Relaxed surfaces of LaPdSn (Pnma)

Miller indices refer to the conventional cell with roughly a = 7.6 Å, b = 4.7 Å, c = 7.9 Å. A slab's termination, or an adsorbate's site, needn't be the most stable one. Unless it was free, the lattice is the bulk crystal's, which may come from another functional.

A (101) slab (8 La, 8 Pd and 8 Sn atoms), relaxed in PBEsol:
24
Lattice="4.7273 0 0 0 10.9542 0 0 0 24.6126" pbc="T T F"
La 3.545 1.861 7.983
La 1.182 7.412 8.025
Sn 3.545 5.222 8.107
Pd 1.182 10.728 8.457
Sn 3.545 9.627 8.83
Pd 1.182 4.218 8.909
Sn 1.182 1.821 10.165
Pd 3.545 7.287 10.21
Sn 1.182 6.171 11.018
Pd 3.545 0.762 11.098
La 3.545 3.932 11.178
La 1.182 9.565 11.273
La 3.545 7.098 13.34
La 1.182 1.776 13.435
Pd 1.182 4.946 13.515
Sn 3.545 10.491 13.594
Sn 3.545 3.887 14.448
Pd 1.182 9.376 14.403
Pd 3.545 1.491 15.704
Sn 1.182 7.036 15.782
Pd 3.545 5.935 16.156
Sn 1.182 0.486 16.506
La 1.182 3.847 16.63
La 3.545 9.251 16.587

A (210) slab (16 La, 16 Pd and 16 Sn atoms), relaxed in PBEsol:
48
Lattice="7.9075 0 0 0 12.1184 0 0 0 26.5933" pbc="T T F"
La 6.233 3.095 8.347
La 5.628 9.154 8.347
Pd 4.826 0.473 8.427
Pd 7.035 6.532 8.427
Sn 4.484 5.843 8.58
Sn 7.377 11.902 8.58
Sn 3.137 2.478 9.1
Sn 0.817 8.537 9.1
La 1.49 5.284 9.487
La 2.463 11.343 9.487
Pd 0.633 1.874 9.893
Pd 3.321 7.933 9.893
Pd 4.598 4.094 10.831
Pd 7.263 10.154 10.831
La 5.514 0.838 11.283
La 6.348 6.897 11.283
Sn 7.195 3.641 11.453
Sn 4.666 9.7 11.453
Sn 0.702 0.033 12.093
Sn 3.252 6.092 12.093
La 2.343 2.849 12.43
La 1.611 8.908 12.43
Pd 0.646 5.562 12.861
Pd 3.308 11.621 12.861
Pd 7.262 1.815 13.732
Pd 4.6 7.874 13.732
La 5.565 4.527 14.164
La 6.296 10.586 14.164
Sn 4.656 1.285 14.5
Sn 7.205 7.344 14.5
Sn 0.712 3.735 15.141
Sn 3.242 9.794 15.141
La 1.56 0.479 15.311
La 2.394 6.538 15.311
Pd 3.309 3.282 15.762
Pd 0.645 9.341 15.762
Pd 7.275 5.502 16.7
Pd 4.586 11.562 16.7
La 6.417 2.093 17.106
La 5.444 8.152 17.106
Sn 4.77 4.898 17.493
Sn 7.091 10.957 17.493
Sn 3.423 1.533 18.013
Sn 0.531 7.593 18.013
Pd 0.873 0.844 18.166
La 1.675 4.282 18.246
Pd 3.081 6.904 18.166
La 2.279 10.341 18.246

A (201) slab (12 La, 12 Pd and 12 Sn atoms), relaxed in PBEsol:
36
Lattice="4.7273 0 0 0 17.538 0 0 0 25.7815" pbc="T T F"
Sn 3.545 0.69 8.331
Pd 1.182 1.842 8.324
La 3.545 4.014 8.48
La 3.545 12.313 8.903
Sn 1.182 14.334 9.148
Pd 3.545 15.678 9.234
Sn 3.545 7.169 9.604
Pd 1.182 5.908 10.014
La 1.182 9.248 10.332
Sn 1.182 3.255 10.549
La 1.182 17.378 10.528
Pd 1.182 12.267 11.094
Pd 3.545 2.036 11.177
La 3.545 14.441 11.775
Sn 3.545 11.109 11.937
La 3.545 4.966 12.129
Pd 3.545 8.39 12.289
Sn 1.182 7.084 12.702
Sn 3.545 0.047 13.079
Pd 1.182 16.278 13.492
La 1.182 2.165 13.653
Sn 1.182 13.559 13.845
La 1.182 10.228 14.007
Pd 1.182 5.095 14.604
Pd 3.545 12.402 14.688
Sn 3.545 3.876 15.233
La 3.545 7.291 15.254
La 3.545 15.421 15.45
Pd 3.545 1.223 15.767
Sn 1.182 17.5 16.177
Pd 1.182 8.991 16.547
Sn 3.545 10.335 16.633
La 1.182 12.355 16.879
La 1.182 3.117 17.302
Pd 3.545 5.289 17.457
Sn 1.182 6.441 17.45

A (010) slab (12 La, 12 Pd and 12 Sn atoms), relaxed in PBEsol:
36
Lattice="7.5806 0 0 0 7.9075 0 0 0 27.4583" pbc="T T F"
Sn 3.001 4.395 7.696
Sn 6.792 7.466 7.696
La 3.786 1.18 7.953
La 7.577 2.774 7.953
Pd 5.636 5.042 8.083
Pd 1.846 6.819 8.083
Sn 1.338 0.709 10.122
Pd 6.068 0.686 10.15
Sn 5.128 3.245 10.122
Pd 2.278 3.268 10.15
La 0.156 5.534 10.302
La 3.947 6.327 10.302
La 3.661 1.583 12.548
La 7.451 2.37 12.548
Pd 5.321 4.595 12.514
Pd 1.53 7.267 12.514
Sn 2.396 4.622 12.564
Sn 6.186 7.239 12.564
Pd 6.05 0.641 14.944
Sn 1.395 0.668 14.894
Pd 2.26 3.313 14.944
Sn 5.185 3.285 14.894
La 0.129 5.537 14.911
La 3.92 6.324 14.911
La 3.634 1.58 17.156
La 7.424 2.373 17.156
Pd 5.302 4.64 17.309
Sn 2.453 4.663 17.336
Pd 1.512 7.222 17.309
Sn 6.243 7.199 17.336
Pd 5.735 1.088 19.375
Pd 1.945 2.866 19.375
La 0.004 5.134 19.506
La 3.794 6.727 19.506
Sn 0.789 0.441 19.762
Sn 4.579 3.513 19.762
